Relaxed structures from a DFT study of interstitial Ru in Ta2O5 (C2/c)

They can include metastable forms and reference structures, such as a clean host or a free molecule. Learned potentials proposed many of the starting structures, and made any amorphous part.

A periodic cell (O50RuTa20, charge +3, net moment 1 μB), relaxed in DD-RSH-CAM:
71
Lattice="6.4114 -7.3006 0.0282 -7.7548 -2.4335 5.341 -5.068 -7.3006 -5.3974" pbc="T T T"
Ta -0.813 -13.425 -4.099
O -5.412 -6.752 -4.051
Ta -3.622 -10.898 -3.983
Ta -3.623 -6.212 -3.892
O -1.795 -14.935 -3.369
O -1.785 -10.056 -3.367
O 2.065 -11.844 -2.88
O -4.268 -9.455 -2.841
O -0.813 -12.41 -2.584
O -7.222 -10.009 -2.627
O -0.809 -7.532 -2.603
O -3.29 -11.832 -2.078
O 3.103 -9.369 -1.987
O -3.308 -6.947 -2.047
Ta -7.844 -8.56 -1.499
Ta -1.429 -6.046 -1.459
Ta -4.147 -13.393 -1.403
Ta -1.444 -10.921 -1.444
O -6.089 -7.863 -1.377
O -6.077 -12.777 -1.314
O 0.334 -10.29 -1.31
Ta -4.311 -8.523 -1.264
O 0.334 -5.381 -1.32
Ta 2.123 -10.908 -1.211
Ta 2.101 -6.043 -1.179
O -2.51 -14.276 -0.724
O -8.866 -11.839 -0.734
O -2.469 -9.386 -0.701
O 3.972 -6.926 -0.66
O -2.468 -4.521 -0.709
O -4.957 -9.999 -0.152
O -4.946 -5.142 -0.184
O 1.471 -2.688 -0.151
O -4.982 -14.893 -0.145
O 1.49 -7.554 -0.117
O -7.776 -14.275 0.14
O -1.633 -11.921 0.085
O -7.883 -9.491 0.072
O -1.478 -7.017 0.091
O -1.47 -2.165 0.114
Ru -6.028 -13.427 0.616
O -10.374 -10.093 0.621
O -3.968 -7.632 0.643
O -3.966 -2.783 0.621
O -4.166 -12.566 0.701
O 2.504 -5.168 0.666
Ta -8.562 -10.938 1.204
Ta -2.1 -8.48 1.202
Ta -8.553 -6.101 1.232
Ta -2.081 -3.664 1.207
O -6.743 -11.683 1.35
O -0.343 -9.195 1.301
O -6.786 -6.745 1.294
O -0.323 -4.319 1.348
Ta 1.432 -8.569 1.41
Ta -5.002 -6.098 1.362
Ta -4.925 -10.768 1.494
O -3.15 -10.048 1.991
O -9.589 -7.633 1.967
O -3.124 -5.207 1.989
O -5.692 -9.403 2.543
O 0.769 -7.036 2.487
O -5.615 -4.616 2.502
O -8.594 -5.104 2.744
O -2.137 -7.56 2.779
O -4.617 -6.957 3.339
O -4.644 -2.095 3.309
Ta -2.867 -6.058 3.809
Ta -2.784 -10.923 3.944
O -1.006 -10.286 4.009
Ta -5.643 -3.647 4.039

A periodic cell (O50RuTa20, charge +2), relaxed in DD-RSH-CAM:
71
Lattice="6.4114 -7.3006 0.0282 -7.7548 -2.4335 5.341 -5.068 -7.3006 -5.3974" pbc="T T T"
Ta -0.793 -13.412 -4.114
O -5.395 -6.734 -4.055
Ta -3.598 -10.923 -3.987
Ta -3.614 -6.142 -3.925
O -1.77 -14.933 -3.375
O -1.78 -10.06 -3.37
O 2.108 -11.83 -2.868
O -4.256 -9.479 -2.83
O -0.788 -12.412 -2.585
O -7.197 -10.008 -2.63
O -0.803 -7.536 -2.598
O -3.261 -11.839 -2.064
O -3.293 -6.953 -2.057
O 3.13 -9.389 -1.995
Ta -7.819 -8.554 -1.504
Ta -4.137 -13.406 -1.372
Ta -1.43 -10.935 -1.443
O -6.059 -7.874 -1.374
Ta -1.424 -6.066 -1.446
O -6.042 -12.727 -1.346
O 0.352 -10.287 -1.316
Ta -4.276 -8.525 -1.273
O 0.349 -5.408 -1.334
Ta 2.131 -10.911 -1.194
Ta 2.129 -6.059 -1.229
O -2.454 -14.272 -0.732
O -8.859 -11.832 -0.746
O -2.449 -9.398 -0.698
O 3.993 -6.929 -0.662
O -2.449 -4.529 -0.703
O -4.941 -14.929 -0.21
O -4.919 -5.149 -0.179
O -4.929 -10.014 -0.141
O 1.513 -7.558 -0.122
O 1.489 -2.686 -0.14
O -7.778 -14.264 0.146
O -1.552 -11.925 0.092
O -7.884 -9.477 0.067
O -1.471 -7.038 0.09
O -1.464 -2.171 0.1
Ru -5.939 -13.369 0.617
O -10.376 -10.08 0.613
O -3.943 -7.642 0.647
O -3.952 -2.782 0.625
O -4.026 -12.565 0.69
O 2.513 -5.177 0.667
Ta -8.592 -10.923 1.2
Ta -2.108 -8.514 1.232
Ta -8.498 -6.111 1.235
Ta -2.066 -3.67 1.207
O -6.787 -11.629 1.334
O -0.329 -9.186 1.31
O -6.729 -6.76 1.307
O -0.307 -4.324 1.335
Ta -4.949 -10.889 1.449
Ta 1.446 -8.548 1.411
Ta -4.948 -6.098 1.384
O -3.135 -10.06 1.994
O -9.558 -7.628 1.952
O -3.106 -5.204 1.988
O -5.634 -9.449 2.546
O 0.795 -7.03 2.491
O -5.602 -4.613 2.505
O -8.548 -5.118 2.749
O -2.118 -7.55 2.784
O -4.591 -6.957 3.341
O -4.625 -2.097 3.306
Ta -2.778 -10.928 3.924
Ta -2.808 -6.056 3.866
O -0.998 -10.291 3.999
Ta -5.63 -3.641 4.04

A periodic cell (O50RuTa20, charge +1, net moment 1 μB), relaxed in DD-RSH-CAM:
71
Lattice="6.4114 -7.3006 0.0282 -7.7548 -2.4335 5.341 -5.068 -7.3006 -5.3974" pbc="T T T"
Ta -0.817 -13.419 -4.122
Ta -3.609 -10.95 -3.978
O -5.417 -6.737 -4.045
Ta -3.64 -6.126 -3.899
O -1.795 -14.945 -3.364
O -1.8 -10.067 -3.377
O 2.101 -11.849 -2.813
O -4.271 -9.493 -2.814
O -0.799 -12.41 -2.599
O -7.214 -10.006 -2.613
O -0.838 -7.541 -2.579
O -3.261 -11.831 -2.038
O 3.144 -9.416 -1.996
O -3.314 -6.963 -2.037
Ta -7.845 -8.541 -1.483
O -6.072 -12.706 -1.359
Ta -1.429 -10.951 -1.427
O -6.072 -7.884 -1.365
Ta -1.448 -6.069 -1.426
Ta -4.179 -13.367 -1.297
O 0.349 -10.263 -1.33
Ta -4.294 -8.548 -1.258
Ta 2.113 -6.092 -1.252
O 0.33 -5.428 -1.34
Ta 2.112 -10.901 -1.164
O -2.455 -14.276 -0.716
O -8.885 -11.834 -0.734
O -2.457 -9.417 -0.681
O 3.95 -6.978 -0.658
O -2.457 -4.531 -0.68
O -4.961 -14.893 -0.159
O -4.924 -5.141 -0.159
O -4.942 -10.039 -0.135
O 1.471 -7.568 -0.107
O 1.469 -2.693 -0.123
O -7.945 -14.363 0.067
O -1.411 -11.937 0.091
O -7.911 -9.474 0.079
O -1.489 -7.05 0.104
O -1.475 -2.179 0.111
O -10.407 -10.07 0.625
O -3.968 -2.771 0.649
Ru -5.989 -13.305 0.681
O -3.798 -12.495 0.652
O -3.957 -7.655 0.655
O 2.439 -5.215 0.687
Ta -8.63 -10.92 1.214
Ta -2.13 -8.534 1.249
Ta -8.5 -6.106 1.244
Ta -2.089 -3.67 1.232
O -0.347 -9.187 1.34
O -6.717 -6.784 1.297
O -6.831 -11.589 1.36
Ta -4.953 -10.975 1.432
Ta 1.422 -8.518 1.447
Ta -4.961 -6.112 1.397
O -0.329 -4.324 1.352
O -3.135 -10.076 2.008
O -9.567 -7.622 1.972
O -3.123 -5.204 2
O -5.619 -4.621 2.522
O -5.64 -9.503 2.558
O 0.788 -7.036 2.561
O -2.138 -7.552 2.789
O -8.516 -5.133 2.775
O -4.628 -6.975 3.327
O -4.641 -2.108 3.33
Ta -2.788 -10.945 3.928
Ta -2.824 -6.062 3.884
O -1.013 -10.287 4.018
Ta -5.646 -3.648 4.055

A periodic cell (O50RuTa20), relaxed in DD-RSH-CAM:
71
Lattice="6.4114 -7.3006 0.0282 -7.7548 -2.4335 5.341 -5.068 -7.3006 -5.3974" pbc="T T T"
Ta -0.819 -13.434 -4.126
Ta -3.608 -10.978 -3.973
O -5.416 -6.748 -4.033
Ta -3.652 -6.101 -3.886
O -1.801 -14.959 -3.353
O -1.799 -10.075 -3.392
O 2.066 -11.794 -2.87
O -4.264 -9.489 -2.812
O -0.8 -12.415 -2.607
O -7.223 -10 -2.608
O -0.865 -7.548 -2.58
O -3.252 -11.806 -2.018
O 3.169 -9.448 -2.026
O -3.329 -6.942 -2.033
Ta -7.852 -8.529 -1.47
O -6.104 -12.651 -1.4
Ta -1.412 -10.967 -1.418
O 0.36 -10.241 -1.357
O -6.07 -7.893 -1.361
Ta -1.448 -6.067 -1.424
O 0.331 -5.445 -1.362
Ta -4.29 -8.56 -1.256
Ta 2.119 -6.13 -1.283
Ta -4.196 -13.304 -1.178
Ta 2.109 -10.896 -1.164
O -2.439 -14.28 -0.694
O -8.91 -11.834 -0.733
O -2.446 -9.426 -0.673
O 3.921 -7.031 -0.661
O -2.455 -4.527 -0.687
O -4.901 -5.145 -0.173
O -4.987 -14.854 -0.135
O -4.929 -10.051 -0.148
O 1.44 -7.556 -0.085
O 1.465 -2.694 -0.109
O -8.033 -14.466 0.024
O -1.258 -11.956 0.076
O -7.924 -9.472 0.08
O -1.49 -7.051 0.103
O -1.473 -2.179 0.112
Ru -6.128 -13.255 0.57
O -3.577 -12.405 0.629
O -10.421 -10.047 0.624
O -3.978 -2.749 0.638
O -3.949 -7.659 0.656
O 2.399 -5.236 0.702
Ta -8.647 -10.927 1.211
Ta -2.109 -3.654 1.236
O -6.849 -11.556 1.331
Ta -2.135 -8.543 1.261
O -6.676 -6.811 1.285
Ta -8.462 -6.108 1.25
O -0.343 -4.309 1.349
Ta -4.933 -11.057 1.385
O -0.353 -9.181 1.362
Ta -4.944 -6.111 1.398
Ta 1.398 -8.455 1.5
O -3.104 -10.086 2.012
O -9.568 -7.611 1.978
O -3.127 -5.198 2.003
O -5.624 -4.625 2.522
O -5.639 -9.559 2.558
O 0.796 -7.02 2.641
O -2.14 -7.543 2.793
O -8.464 -5.158 2.803
O -4.646 -6.994 3.309
O -4.647 -2.117 3.346
Ta -2.786 -10.964 3.914
Ta -2.825 -6.06 3.901
O -1.019 -10.28 4.027
Ta -5.657 -3.654 4.061

A periodic cell (O50RuTa20, charge +1, net moment 1 μB), relaxed in DD-RSH-CAM:
71
Lattice="6.4114 -7.3006 0.0282 -7.7548 -2.4335 5.341 -5.068 -7.3006 -5.3974" pbc="T T T"
Ta -0.785 -13.406 -4.13
O -5.396 -6.744 -4.062
Ta -3.596 -10.931 -3.987
Ta -3.63 -6.094 -3.928
O -1.761 -14.925 -3.38
O -1.78 -10.053 -3.369
O -4.264 -9.491 -2.827
O 2.141 -11.959 -2.693
O -0.782 -12.407 -2.597
O -7.188 -9.99 -2.624
O -0.797 -7.53 -2.595
O -3.256 -11.834 -2.065
O -3.273 -6.989 -2.054
O 3.134 -9.4 -1.997
O -6.031 -12.654 -1.615
Ta -7.83 -8.523 -1.494
Ta -4.206 -13.368 -1.362
Ta -1.425 -10.937 -1.449
O -6.055 -7.868 -1.37
Ta -1.435 -6.067 -1.436
O 0.349 -10.283 -1.318
Ta -4.276 -8.527 -1.276
O 0.348 -5.423 -1.338
Ta 2.132 -10.913 -1.169
Ta 2.137 -6.06 -1.245
O -8.847 -11.824 -0.751
O -2.451 -14.263 -0.728
O -2.446 -9.407 -0.696
O 3.992 -6.938 -0.668
O -2.438 -4.534 -0.674
O -4.951 -14.923 -0.229
O -4.925 -10.024 -0.141
O 1.516 -7.564 -0.124
O -4.934 -5.129 -0.117
O 1.502 -2.677 -0.132
O -7.796 -14.275 0.125
O -1.522 -11.925 0.088
O -7.888 -9.458 0.068
O -1.469 -7.046 0.095
O -1.468 -2.173 0.096
Ru -5.955 -13.342 0.619
O -10.379 -10.065 0.611
O -3.941 -7.65 0.647
O -3.989 -12.565 0.68
O 2.502 -5.184 0.665
O -3.937 -2.78 0.66
Ta -8.612 -10.907 1.198
Ta -2.114 -8.529 1.236
Ta -8.497 -6.117 1.215
Ta -2.072 -3.667 1.23
O -6.812 -11.599 1.329
O -0.329 -9.189 1.314
O -6.733 -6.775 1.314
O -0.299 -4.31 1.29
Ta -4.96 -10.928 1.437
Ta 1.445 -8.534 1.418
Ta -4.95 -6.112 1.411
O -3.134 -10.07 1.989
O -9.556 -7.626 1.952
O -3.12 -5.202 1.986
O -5.625 -9.466 2.547
O 0.812 -7.047 2.507
O -5.611 -4.622 2.529
O -8.546 -5.123 2.738
O -2.131 -7.566 2.786
O -4.593 -6.963 3.342
O -4.616 -2.096 3.312
Ta -2.78 -10.943 3.917
Ta -2.751 -6.03 3.869
O -1 -10.294 3.997
Ta -5.626 -3.632 4.051
